Relaxed structures from a DFT study of O at the coincidence interface of Ir(111) with two sheets of graphene

They can include metastable forms and reference structures, such as a clean host or a free molecule. Learned potentials proposed many of the starting structures, and made any amorphous part.

A periodic cell (C64Ir78O), relaxed in r2SCAN+rVV10 with the first 45 atoms held:
143
Lattice="9.4881 2.3477 0 -6.7772 7.0431 0 0 0 21.2201" pbc="T T T"
C 3.05 2.923 15.639
C 5.421 3.511 15.639
C 4.066 3.901 15.63
C 3.727 5.27 15.639
C 1.017 0.967 15.684
C 3.389 1.554 15.655
C 5.76 2.142 15.655
C 0.678 2.336 15.676
C -0.678 2.728 15.681
C 8.132 2.728 15.684
C 1.695 3.314 15.655
C -1.017 4.097 15.677
C 7.792 4.097 15.676
C -2.373 4.488 15.678
C 6.437 4.489 15.655
C 1.356 4.683 15.658
C 0 5.075 15.678
C 2.372 5.661 15.655
C -2.712 5.858 15.677
C 6.098 5.858 15.658
C -4.067 6.249 15.681
C 4.743 6.248 15.655
C -0.339 6.445 15.677
C -1.695 6.837 15.678
C 2.033 7.031 15.676
C 0.677 7.423 15.681
C -4.405 7.619 15.676
C 4.404 7.618 15.676
C 3.049 8.009 15.684
C -2.033 8.207 15.658
C 0.338 8.793 15.676
C 2.71 9.379 15.696
Ir -1.356 2.334 19.129
Ir 1.353 2.339 19.13
Ir 4.063 2.337 19.133
Ir 6.775 2.333 19.13
Ir -2.71 4.682 19.129
Ir 0 4.686 19.129
Ir 2.712 4.686 19.133
Ir 5.422 4.681 19.133
Ir -4.069 7.033 19.129
Ir -1.358 7.031 19.129
Ir 1.357 7.033 19.129
Ir 4.069 7.032 19.13
Ir 2.71 9.379 19.128
Ir -0.003 1.553 0.075
Ir 2.706 1.553 0.076
Ir 5.42 1.553 0.076
Ir -1.358 3.901 0.073
Ir 1.35 3.902 0.082
Ir 4.063 3.903 0.077
Ir 6.776 3.902 0.082
Ir -5.425 6.25 0.076
Ir -2.714 6.248 0.081
Ir -0.003 6.25 0.074
Ir 5.419 6.25 0.075
Ir 2.708 6.25 0.076
Ir 1.353 8.598 0.076
Ir 1.352 0.771 2.273
Ir -2.719 3.117 2.273
Ir -0.001 3.114 2.273
Ir 2.709 3.117 2.275
Ir 5.416 3.117 2.275
Ir 8.128 3.114 2.278
Ir -4.072 5.468 2.277
Ir -1.358 5.47 2.272
Ir 1.355 5.467 2.277
Ir 4.063 5.465 2.272
Ir -2.715 7.816 2.275
Ir -0.004 7.814 2.273
Ir 2.707 7.813 2.277
Ir -1.347 2.339 4.481
Ir 1.35 2.338 4.503
Ir 4.062 2.333 4.495
Ir 6.776 2.336 4.504
Ir -2.717 4.667 4.481
Ir -0.017 4.691 4.48
Ir 2.703 4.683 4.503
Ir 5.421 4.679 4.503
Ir -4.07 7.024 4.504
Ir -1.364 7.027 4.505
Ir 1.35 7.028 4.499
Ir 4.062 7.029 4.498
Ir 2.706 9.377 4.499
Ir -0.007 1.552 6.693
Ir 2.709 1.552 6.686
Ir 5.412 1.553 6.689
Ir -1.361 3.897 6.685
Ir 1.357 3.892 6.699
Ir 4.06 3.893 6.688
Ir 6.761 3.896 6.701
Ir -5.426 6.243 6.696
Ir -0.007 6.244 6.695
Ir 2.704 6.243 6.697
Ir 5.417 6.244 6.695
Ir -2.715 6.254 6.703
Ir 1.349 8.595 6.696
Ir 1.305 0.739 8.862
Ir -2.715 3.107 8.86
Ir 0.001 3.12 8.857
Ir 2.631 3.143 8.911
Ir 8.114 3.125 8.862
Ir 5.476 3.163 8.919
Ir 1.347 5.449 8.865
Ir -4.064 5.468 8.865
Ir -1.37 5.465 8.86
Ir 4.056 5.513 8.867
Ir -2.711 7.729 8.918
Ir 0.036 7.789 8.866
Ir 2.701 7.81 8.87
O 4.052 2.326 10.076
C 0.127 0.033 12.4
C 2.498 0.621 12.44
C -0.213 1.402 12.402
C -1.568 1.792 12.396
C 7.244 1.793 12.418
C 0.804 2.38 12.415
C -1.907 3.162 12.374
C 6.903 3.162 12.428
C -3.263 3.553 12.371
C 0.464 3.749 12.388
C -0.891 4.14 12.368
C 2.837 4.335 12.432
C 1.482 4.727 12.388
C -3.601 4.925 12.367
C 5.209 4.923 12.41
C -4.957 5.316 12.375
C 3.854 5.315 12.397
C -1.229 5.511 12.369
C -2.585 5.903 12.388
C 1.143 6.097 12.367
C -0.213 6.489 12.381
C -5.295 6.686 12.399
C 3.515 6.685 12.371
C 2.16 7.076 12.374
C -2.922 7.272 12.442
C -0.552 7.859 12.423
C 1.821 8.446 12.391
C 4.871 1.207 12.487
C 2.159 1.99 12.462
C 4.532 2.577 12.525
C 3.175 2.969 12.503
C 5.548 3.553 12.464

A periodic cell (C64Ir78O), relaxed in r2SCAN+rVV10 with the first 45 atoms held:
143
Lattice="9.4881 2.3477 0 -6.7772 7.0431 0 0 0 21.2201" pbc="T T T"
C 3.05 2.923 15.639
C 5.421 3.511 15.639
C 4.066 3.901 15.63
C 3.727 5.27 15.639
C 1.017 0.967 15.684
C 3.389 1.554 15.655
C 5.76 2.142 15.655
C 0.678 2.336 15.676
C -0.678 2.728 15.681
C 8.132 2.728 15.684
C 1.695 3.314 15.655
C -1.017 4.097 15.677
C 7.792 4.097 15.676
C -2.373 4.488 15.678
C 6.437 4.489 15.655
C 1.356 4.683 15.658
C 0 5.075 15.678
C 2.372 5.661 15.655
C -2.712 5.858 15.677
C 6.098 5.858 15.658
C -4.067 6.249 15.681
C 4.743 6.248 15.655
C -0.339 6.445 15.677
C -1.695 6.837 15.678
C 2.033 7.031 15.676
C 0.677 7.423 15.681
C -4.405 7.619 15.676
C 4.404 7.618 15.676
C 3.049 8.009 15.684
C -2.033 8.207 15.658
C 0.338 8.793 15.676
C 2.71 9.379 15.696
Ir -1.356 2.334 19.129
Ir 1.353 2.339 19.13
Ir 4.063 2.337 19.133
Ir 6.775 2.333 19.13
Ir -2.71 4.682 19.129
Ir 0 4.686 19.129
Ir 2.712 4.686 19.133
Ir 5.422 4.681 19.133
Ir -4.069 7.033 19.129
Ir -1.358 7.031 19.129
Ir 1.357 7.033 19.129
Ir 4.069 7.032 19.13
Ir 2.71 9.379 19.128
Ir -0.002 1.555 0.077
Ir 2.709 1.555 0.076
Ir 5.42 1.553 0.078
Ir -1.357 3.903 0.077
Ir 1.353 3.904 0.077
Ir 4.065 3.903 0.077
Ir 6.777 3.902 0.077
Ir -5.423 6.251 0.077
Ir -2.712 6.25 0.077
Ir -0.002 6.25 0.077
Ir 2.71 6.252 0.077
Ir 5.422 6.251 0.077
Ir 1.354 8.598 0.077
Ir 1.354 0.772 2.274
Ir -2.715 3.118 2.275
Ir -0.002 3.119 2.274
Ir 2.71 3.12 2.273
Ir 5.42 3.12 2.273
Ir 8.132 3.119 2.274
Ir -4.067 5.468 2.275
Ir -1.357 5.467 2.277
Ir 1.357 5.466 2.275
Ir 4.065 5.467 2.273
Ir -2.712 7.818 2.275
Ir -0.001 7.814 2.274
Ir 2.71 7.815 2.274
Ir -1.353 2.335 4.497
Ir 1.355 2.335 4.496
Ir 4.066 2.328 4.497
Ir 6.776 2.335 4.496
Ir -2.712 4.686 4.501
Ir -0.004 4.681 4.5
Ir 2.704 4.686 4.496
Ir 5.426 4.686 4.496
Ir -4.069 7.028 4.497
Ir -1.354 7.029 4.501
Ir 1.352 7.033 4.497
Ir 4.065 7.03 4.496
Ir 2.71 9.378 4.5
Ir 0.001 1.552 6.691
Ir 2.713 1.556 6.697
Ir 5.415 1.561 6.702
Ir -1.354 3.898 6.692
Ir 1.364 3.901 6.7
Ir 4.065 3.9 6.659
Ir 6.771 3.902 6.697
Ir -5.425 6.246 6.691
Ir -2.714 6.246 6.692
Ir 2.71 6.242 6.698
Ir 5.416 6.239 6.701
Ir 0 6.25 6.692
Ir 1.354 8.598 6.691
Ir 1.352 0.769 8.863
Ir -2.677 3.138 8.86
Ir 0.006 3.113 8.867
Ir 2.651 3.074 8.91
Ir 5.488 3.091 8.91
Ir 8.133 3.119 8.862
Ir -4.075 5.461 8.868
Ir -1.357 5.466 8.869
Ir 1.318 5.485 8.86
Ir 4.056 5.538 8.909
Ir -2.713 7.773 8.86
Ir -0.001 7.822 8.868
Ir 2.707 7.816 8.863
O 4.064 3.901 10.072
C 0.01 0.009 12.404
C 2.382 0.597 12.403
C 4.754 1.185 12.407
C -0.329 1.379 12.399
C -1.684 1.769 12.403
C 7.127 1.77 12.403
C 2.044 1.966 12.427
C 0.687 2.357 12.403
C -2.023 3.139 12.385
C 6.787 3.14 12.426
C -3.379 3.53 12.404
C 0.349 3.726 12.385
C -1.006 4.117 12.366
C 1.367 4.704 12.406
C -3.718 4.901 12.382
C -5.073 5.292 12.4
C -1.345 5.487 12.352
C -2.701 5.879 12.364
C 1.028 6.075 12.385
C -0.328 6.466 12.366
C -5.412 6.662 12.397
C 3.399 6.661 12.424
C 2.044 7.053 12.403
C -3.04 7.248 12.385
C -0.667 7.835 12.385
C 1.705 8.422 12.398
C 4.415 2.552 12.467
C 3.059 2.943 12.47
C 5.433 3.531 12.468
C 2.72 4.314 12.465
C 5.094 4.901 12.464
C 3.738 5.293 12.466

A periodic cell (C64Ir77O), relaxed in r2SCAN+rVV10 with the first 45 atoms held:
142
Lattice="9.4881 2.3477 0 -6.7772 7.0431 0 0 0 21.2201" pbc="T T T"
C 3.05 2.923 15.639
C 5.421 3.511 15.639
C 4.066 3.901 15.63
C 3.727 5.27 15.639
C 1.017 0.967 15.684
C 3.389 1.554 15.655
C 5.76 2.142 15.655
C 0.678 2.336 15.676
C -0.678 2.728 15.681
C 8.132 2.728 15.684
C 1.695 3.314 15.655
C -1.017 4.097 15.677
C 7.792 4.097 15.676
C -2.373 4.488 15.678
C 6.437 4.489 15.655
C 1.356 4.683 15.658
C 0 5.075 15.678
C 2.372 5.661 15.655
C -2.712 5.858 15.677
C 6.098 5.858 15.658
C -4.067 6.249 15.681
C 4.743 6.248 15.655
C -0.339 6.445 15.677
C -1.695 6.837 15.678
C 2.033 7.031 15.676
C 0.677 7.423 15.681
C -4.405 7.619 15.676
C 4.404 7.618 15.676
C 3.049 8.009 15.684
C -2.033 8.207 15.658
C 0.338 8.793 15.676
C 2.71 9.379 15.696
Ir -1.356 2.334 19.129
Ir 1.353 2.339 19.13
Ir 4.063 2.337 19.133
Ir 6.775 2.333 19.13
Ir -2.71 4.682 19.129
Ir 0 4.686 19.129
Ir 2.712 4.686 19.133
Ir 5.422 4.681 19.133
Ir -4.069 7.033 19.129
Ir -1.358 7.031 19.129
Ir 1.357 7.033 19.129
Ir 4.069 7.032 19.13
Ir 2.71 9.379 19.128
Ir -0.003 1.555 0.084
Ir 2.707 1.554 0.083
Ir 5.42 1.554 0.074
Ir -1.353 3.901 0.086
Ir 1.355 3.9 0.077
Ir 4.066 3.902 0.079
Ir 6.778 3.905 0.084
Ir 0 6.25 0.076
Ir -5.425 6.251 0.077
Ir -2.713 6.25 0.073
Ir 2.71 6.252 0.077
Ir 5.422 6.252 0.076
Ir 1.354 8.6 0.083
Ir 1.359 0.77 2.276
Ir -2.712 3.13 2.285
Ir 0.01 3.12 2.291
Ir 2.716 3.12 2.279
Ir 5.421 3.119 2.273
Ir 8.123 3.116 2.283
Ir -4.065 5.47 2.274
Ir -1.355 5.47 2.276
Ir 1.354 5.468 2.275
Ir 4.065 5.467 2.276
Ir -2.709 7.814 2.283
Ir -0.003 7.813 2.277
Ir 2.708 7.812 2.28
Ir -1.355 2.323 4.496
Ir 1.36 2.337 4.503
Ir 4.072 2.329 4.512
Ir 6.786 2.336 4.497
Ir -2.71 4.676 4.498
Ir -0.005 4.683 4.513
Ir 2.713 4.683 4.5
Ir 5.421 4.679 4.502
Ir -6.761 7.039 4.485
Ir -4.058 7.033 4.513
Ir -1.361 7.033 4.5
Ir 1.356 7.037 4.508
Ir 4.069 7.034 4.501
Ir 5.407 1.533 6.737
Ir -0.001 1.561 6.683
Ir -1.359 3.916 6.708
Ir 1.349 3.905 6.69
Ir 4.062 3.873 6.709
Ir 6.772 3.901 6.685
Ir 5.422 6.248 6.68
Ir -5.408 6.269 6.703
Ir -2.711 6.273 6.74
Ir -0.025 6.266 6.694
Ir 2.706 6.253 6.695
Ir 1.345 8.596 6.701
Ir 2.742 1.537 6.756
Ir 1.331 0.773 8.845
Ir 5.431 3.198 8.848
Ir -4.147 5.424 8.838
Ir -2.727 3.137 8.864
Ir 0.002 3.143 8.857
Ir 2.69 3.14 8.851
Ir 8.139 3.109 8.857
Ir -1.406 5.383 8.921
Ir 1.395 5.435 8.861
Ir 4.062 5.471 8.879
Ir 2.679 7.84 8.867
Ir 0.037 7.899 8.909
O -1.359 7.027 9.874
C 2.365 0.613 12.346
C 2.024 1.982 12.33
C 0.669 2.373 12.349
C 4.398 2.567 12.331
C 3.041 2.96 12.309
C -3.397 3.547 12.342
C 5.415 3.547 12.332
C 2.703 4.33 12.318
C 1.347 4.721 12.348
C 5.076 4.917 12.323
C 3.72 5.309 12.321
C 3.381 6.679 12.35
C -0.008 0.026 12.378
C 4.737 1.199 12.386
C -0.347 1.395 12.37
C -1.702 1.785 12.365
C 7.108 1.785 12.405
C -2.041 3.156 12.356
C 6.77 3.155 12.369
C 0.331 3.742 12.356
C -1.025 4.135 12.377
C -3.735 4.918 12.353
C -5.091 5.309 12.354
C -1.363 5.504 12.406
C -2.719 5.896 12.384
C 1.008 6.091 12.384
C -0.346 6.482 12.429
C -5.43 6.678 12.361
C 2.026 7.069 12.378
C -3.057 7.265 12.373
C -0.685 7.852 12.428
C 1.687 8.438 12.395

A periodic cell (C64Ir78O), relaxed in r2SCAN+rVV10 with the first 45 atoms held:
143
Lattice="9.4881 2.3477 0 -6.7772 7.0431 0 0 0 21.2201" pbc="T T T"
C 3.05 2.923 15.639
C 5.421 3.511 15.639
C 4.066 3.901 15.63
C 3.727 5.27 15.639
C 1.017 0.967 15.684
C 3.389 1.554 15.655
C 5.76 2.142 15.655
C 0.678 2.336 15.676
C -0.678 2.728 15.681
C 8.132 2.728 15.684
C 1.695 3.314 15.655
C -1.017 4.097 15.677
C 7.792 4.097 15.676
C -2.373 4.488 15.678
C 6.437 4.489 15.655
C 1.356 4.683 15.658
C 0 5.075 15.678
C 2.372 5.661 15.655
C -2.712 5.858 15.677
C 6.098 5.858 15.658
C -4.067 6.249 15.681
C 4.743 6.248 15.655
C -0.339 6.445 15.677
C -1.695 6.837 15.678
C 2.033 7.031 15.676
C 0.677 7.423 15.681
C -4.405 7.619 15.676
C 4.404 7.618 15.676
C 3.049 8.009 15.684
C -2.033 8.207 15.658
C 0.338 8.793 15.676
C 2.71 9.379 15.696
Ir -1.356 2.334 19.129
Ir 1.353 2.339 19.13
Ir 4.063 2.337 19.133
Ir 6.775 2.333 19.13
Ir -2.71 4.682 19.129
Ir 0 4.686 19.129
Ir 2.712 4.686 19.133
Ir 5.422 4.681 19.133
Ir -4.069 7.033 19.129
Ir -1.358 7.031 19.129
Ir 1.357 7.033 19.129
Ir 4.069 7.032 19.13
Ir 2.71 9.379 19.128
Ir -0.001 1.554 0.076
Ir 2.708 1.554 0.077
Ir 5.42 1.554 0.077
Ir -1.357 3.902 0.076
Ir 1.355 3.903 0.078
Ir 4.064 3.903 0.079
Ir 6.776 3.902 0.078
Ir -5.424 6.25 0.079
Ir -2.713 6.249 0.076
Ir 5.42 6.25 0.078
Ir 0 6.251 0.076
Ir 2.711 6.251 0.079
Ir 1.355 8.598 0.077
Ir 1.353 0.772 2.275
Ir -2.709 3.118 2.276
Ir -0.001 3.118 2.274
Ir 2.707 3.117 2.276
Ir 5.42 3.119 2.275
Ir 8.132 3.119 2.275
Ir -4.067 5.466 2.275
Ir -1.356 5.467 2.273
Ir 1.354 5.467 2.275
Ir 4.065 5.467 2.278
Ir -2.712 7.814 2.274
Ir -0.001 7.814 2.274
Ir 2.709 7.818 2.277
Ir -1.363 2.338 4.498
Ir 1.36 2.338 4.499
Ir 4.068 2.334 4.497
Ir 6.777 2.334 4.497
Ir -2.714 4.685 4.497
Ir -0.002 4.681 4.498
Ir 2.709 4.685 4.501
Ir 5.418 4.681 4.5
Ir -4.067 7.03 4.498
Ir -1.357 7.03 4.5
Ir 1.353 7.027 4.498
Ir 4.068 7.029 4.502
Ir 2.711 9.371 4.499
Ir -0.002 1.552 6.66
Ir 2.706 1.553 6.701
Ir 5.422 1.55 6.691
Ir -1.356 3.894 6.701
Ir 1.349 3.891 6.704
Ir 4.067 3.897 6.69
Ir 6.784 3.899 6.702
Ir -2.712 6.249 6.692
Ir -0.004 6.245 6.693
Ir 2.708 6.245 6.69
Ir 5.421 6.248 6.69
Ir -5.427 6.255 6.704
Ir 1.357 8.597 6.7
Ir 1.422 0.738 8.913
Ir -2.748 3.136 8.861
Ir 2.745 3.136 8.862
Ir 5.423 3.114 8.868
Ir 8.071 3.073 8.909
Ir -0.009 3.188 8.912
Ir -4.068 5.467 8.868
Ir -1.357 5.467 8.868
Ir 1.348 5.463 8.869
Ir 4.063 5.464 8.869
Ir -2.711 7.809 8.867
Ir -0.007 7.813 8.867
Ir 2.706 7.771 8.859
O -0.002 1.547 10.073
C 3.809 5.33 12.341
C 2.452 0.635 12.419
C 4.825 1.222 12.351
C 7.198 1.809 12.406
C 2.112 2.005 12.439
C 4.486 2.591 12.35
C 3.13 2.982 12.371
C -1.951 3.177 12.415
C 6.86 3.178 12.416
C -3.307 3.569 12.362
C 5.504 3.569 12.359
C 0.421 3.764 12.437
C -0.935 4.155 12.407
C 2.792 4.352 12.362
C 1.437 4.742 12.38
C -3.647 4.939 12.355
C 5.165 4.939 12.35
C -5.003 5.332 12.382
C -1.274 5.525 12.354
C -2.631 5.917 12.354
C 1.098 6.113 12.361
C -0.257 6.504 12.356
C -5.342 6.7 12.44
C 3.47 6.701 12.367
C 2.115 7.092 12.381
C -2.97 7.287 12.361
C -0.596 7.874 12.356
C 1.777 8.461 12.431
C 0.081 0.048 12.495
C -0.258 1.417 12.538
C -1.613 1.808 12.478
C 0.759 2.397 12.506

A periodic cell (C64Ir78O), relaxed in r2SCAN+rVV10 with the first 45 atoms held:
143
Lattice="9.4881 2.3477 0 -6.7772 7.0431 0 0 0 21.2201" pbc="T T T"
C 3.05 2.923 15.639
C 5.421 3.511 15.639
C 4.066 3.901 15.63
C 3.727 5.27 15.639
C 1.017 0.967 15.684
C 3.389 1.554 15.655
C 5.76 2.142 15.655
C 0.678 2.336 15.676
C -0.678 2.728 15.681
C 8.132 2.728 15.684
C 1.695 3.314 15.655
C -1.017 4.097 15.677
C 7.792 4.097 15.676
C -2.373 4.488 15.678
C 6.437 4.489 15.655
C 1.356 4.683 15.658
C 0 5.075 15.678
C 2.372 5.661 15.655
C -2.712 5.858 15.677
C 6.098 5.858 15.658
C -4.067 6.249 15.681
C 4.743 6.248 15.655
C -0.339 6.445 15.677
C -1.695 6.837 15.678
C 2.033 7.031 15.676
C 0.677 7.423 15.681
C -4.405 7.619 15.676
C 4.404 7.618 15.676
C 3.049 8.009 15.684
C -2.033 8.207 15.658
C 0.338 8.793 15.676
C 2.71 9.379 15.696
Ir -1.356 2.334 19.129
Ir 1.353 2.339 19.13
Ir 4.063 2.337 19.133
Ir 6.775 2.333 19.13
Ir -2.71 4.682 19.129
Ir 0 4.686 19.129
Ir 2.712 4.686 19.133
Ir 5.422 4.681 19.133
Ir -4.069 7.033 19.129
Ir -1.358 7.031 19.129
Ir 1.357 7.033 19.129
Ir 4.069 7.032 19.13
Ir 2.71 9.379 19.128
Ir -0.002 1.556 0.078
Ir 2.709 1.556 0.076
Ir 5.421 1.555 0.076
Ir -1.357 3.902 0.077
Ir 1.354 3.904 0.076
Ir 4.066 3.904 0.079
Ir 6.776 3.903 0.078
Ir -5.423 6.252 0.076
Ir -2.713 6.25 0.077
Ir -0.001 6.251 0.075
Ir 2.711 6.253 0.076
Ir 5.422 6.252 0.078
Ir 1.354 8.599 0.077
Ir 1.355 0.774 2.274
Ir -2.712 3.121 2.277
Ir 0.002 3.12 2.276
Ir 2.71 3.12 2.273
Ir 5.419 3.119 2.276
Ir 8.132 3.121 2.275
Ir -4.067 5.472 2.276
Ir -1.356 5.468 2.274
Ir 1.355 5.469 2.273
Ir 4.066 5.47 2.274
Ir -2.713 7.817 2.273
Ir 0 7.816 2.274
Ir 2.71 7.816 2.274
Ir -1.359 2.336 4.5
Ir 1.349 2.341 4.497
Ir 4.071 2.341 4.497
Ir 6.78 2.337 4.497
Ir -2.709 4.685 4.501
Ir -0.003 4.688 4.497
Ir 2.71 4.684 4.496
Ir 5.421 4.688 4.5
Ir -4.066 7.026 4.498
Ir -1.356 7.033 4.496
Ir 1.355 7.033 4.499
Ir 4.064 7.03 4.497
Ir 2.711 9.38 4.497
Ir 0.008 1.556 6.7
Ir 2.709 1.556 6.659
Ir 5.417 1.558 6.698
Ir -1.355 3.905 6.691
Ir 1.356 3.898 6.699
Ir 4.061 3.895 6.701
Ir 6.779 3.902 6.689
Ir 2.708 6.249 6.691
Ir 5.419 6.249 6.691
Ir -5.419 6.254 6.7
Ir -2.716 6.259 6.703
Ir -0.001 6.253 6.692
Ir 1.356 8.597 6.691
Ir 1.296 0.73 8.91
Ir -2.711 3.122 8.868
Ir -0.034 3.14 8.858
Ir 5.456 3.144 8.859
Ir 8.136 3.119 8.864
Ir 2.703 3.193 8.908
Ir -4.069 5.428 8.861
Ir -1.355 5.474 8.87
Ir 1.354 5.473 8.866
Ir 4.059 5.467 8.868
Ir -2.642 7.786 8.91
Ir -0.001 7.818 8.865
Ir 2.704 7.818 8.864
O 2.716 1.554 10.071
C -0.263 1.337 12.429
C -1.618 1.728 12.38
C 4.479 2.511 12.428
C -1.957 3.098 12.362
C 6.854 3.098 12.372
C -3.313 3.49 12.355
C 5.497 3.489 12.372
C 0.415 3.685 12.4
C -0.941 4.076 12.368
C 2.787 4.271 12.41
C 1.431 4.664 12.39
C -3.652 4.86 12.384
C 5.159 4.859 12.362
C -5.007 5.252 12.405
C 3.803 5.251 12.369
C -1.28 5.447 12.364
C -2.636 5.839 12.402
C 1.093 6.034 12.363
C -0.263 6.425 12.367
C 3.465 6.621 12.375
C -6.701 7.011 12.434
C 2.11 7.012 12.376
C -0.603 7.794 12.38
C -1.959 8.185 12.428
C 1.771 8.382 12.391
C 0.415 8.772 12.378
C 2.107 1.926 12.521
C 0.754 2.315 12.458
C 3.124 2.904 12.473
C -5.345 6.621 12.46
C -2.976 7.206 12.461
C -4.331 7.597 12.515

A periodic cell (C64Ir78O), relaxed in r2SCAN+rVV10 with the first 45 atoms held:
143
Lattice="9.4881 2.3477 0 -6.7772 7.0431 0 0 0 21.2201" pbc="T T T"
C 3.05 2.923 15.639
C 5.421 3.511 15.639
C 4.066 3.901 15.63
C 3.727 5.27 15.639
C 1.017 0.967 15.684
C 3.389 1.554 15.655
C 5.76 2.142 15.655
C 0.678 2.336 15.676
C -0.678 2.728 15.681
C 8.132 2.728 15.684
C 1.695 3.314 15.655
C -1.017 4.097 15.677
C 7.792 4.097 15.676
C -2.373 4.488 15.678
C 6.437 4.489 15.655
C 1.356 4.683 15.658
C 0 5.075 15.678
C 2.372 5.661 15.655
C -2.712 5.858 15.677
C 6.098 5.858 15.658
C -4.067 6.249 15.681
C 4.743 6.248 15.655
C -0.339 6.445 15.677
C -1.695 6.837 15.678
C 2.033 7.031 15.676
C 0.677 7.423 15.681
C -4.405 7.619 15.676
C 4.404 7.618 15.676
C 3.049 8.009 15.684
C -2.033 8.207 15.658
C 0.338 8.793 15.676
C 2.71 9.379 15.696
Ir -1.356 2.334 19.129
Ir 1.353 2.339 19.13
Ir 4.063 2.337 19.133
Ir 6.775 2.333 19.13
Ir -2.71 4.682 19.129
Ir 0 4.686 19.129
Ir 2.712 4.686 19.133
Ir 5.422 4.681 19.133
Ir -4.069 7.033 19.129
Ir -1.358 7.031 19.129
Ir 1.357 7.033 19.129
Ir 4.069 7.032 19.13
Ir 2.71 9.379 19.128
Ir -0.003 1.553 0.078
Ir 2.707 1.553 0.076
Ir 5.42 1.554 0.076
Ir -1.357 3.902 0.075
Ir 1.353 3.902 0.076
Ir 4.063 3.902 0.077
Ir 6.776 3.901 0.076
Ir -5.425 6.25 0.078
Ir -2.714 6.25 0.075
Ir -0.001 6.251 0.076
Ir 2.708 6.252 0.078
Ir 5.419 6.251 0.077
Ir 1.354 8.598 0.078
Ir 1.353 0.77 2.274
Ir -2.713 3.119 2.272
Ir -0.004 3.119 2.273
Ir 2.709 3.119 2.273
Ir 5.419 3.119 2.273
Ir 8.13 3.122 2.276
Ir -4.066 5.465 2.275
Ir -1.358 5.466 2.272
Ir 1.35 5.464 2.275
Ir 4.063 5.466 2.273
Ir -2.713 7.814 2.273
Ir -0.003 7.815 2.274
Ir 2.708 7.814 2.278
Ir -1.358 2.327 4.497
Ir 1.352 2.335 4.495
Ir 4.062 2.334 4.498
Ir 6.772 2.331 4.496
Ir -2.72 4.685 4.496
Ir 0.002 4.685 4.497
Ir 2.71 4.681 4.496
Ir 5.419 4.681 4.494
Ir -4.072 7.032 4.496
Ir -1.359 7.028 4.496
Ir 1.351 7.032 4.5
Ir 4.06 7.027 4.499
Ir 2.71 9.376 4.5
Ir 5.415 1.55 6.691
Ir -0.008 1.559 6.7
Ir 2.707 1.554 6.69
Ir -1.36 3.898 6.659
Ir 1.346 3.9 6.7
Ir 4.064 3.897 6.69
Ir 6.776 3.902 6.697
Ir -5.426 6.247 6.688
Ir -2.715 6.24 6.698
Ir -0.01 6.238 6.701
Ir 2.708 6.243 6.689
Ir 5.425 6.246 6.698
Ir 1.349 8.592 6.688
Ir 1.352 0.771 8.863
Ir -2.78 3.071 8.905
Ir 0.064 3.085 8.912
Ir 2.707 3.112 8.865
Ir 5.412 3.116 8.865
Ir 8.127 3.078 8.854
Ir -4.11 5.48 8.857
Ir -1.37 5.537 8.908
Ir 1.383 5.484 8.86
Ir 4.063 5.459 8.868
Ir -2.716 7.812 8.864
Ir -0.012 7.811 8.866
Ir 2.702 7.812 8.864
O -1.368 3.895 10.066
C 0.114 0.04 12.401
C 2.485 0.626 12.379
C 4.858 1.212 12.366
C -0.225 1.408 12.44
C 7.231 1.8 12.383
C 2.145 1.996 12.385
C 0.791 2.387 12.439
C 4.519 2.582 12.351
C 3.162 2.973 12.358
C 6.892 3.169 12.401
C 5.536 3.56 12.374
C 2.824 4.343 12.363
C 1.468 4.734 12.408
C -3.613 4.929 12.421
C 5.198 4.93 12.388
C -4.968 5.322 12.382
C 3.842 5.321 12.356
C -2.596 5.908 12.433
C 1.131 6.104 12.4
C -0.225 6.494 12.422
C -5.308 6.691 12.387
C 3.503 6.691 12.369
C 2.148 7.082 12.375
C -2.936 7.277 12.38
C -0.564 7.864 12.379
C 1.809 8.452 12.388
C -1.581 1.8 12.46
C -1.92 3.168 12.517
C -3.274 3.559 12.452
C 0.452 3.757 12.473
C -0.902 4.148 12.534
C -1.24 5.517 12.479
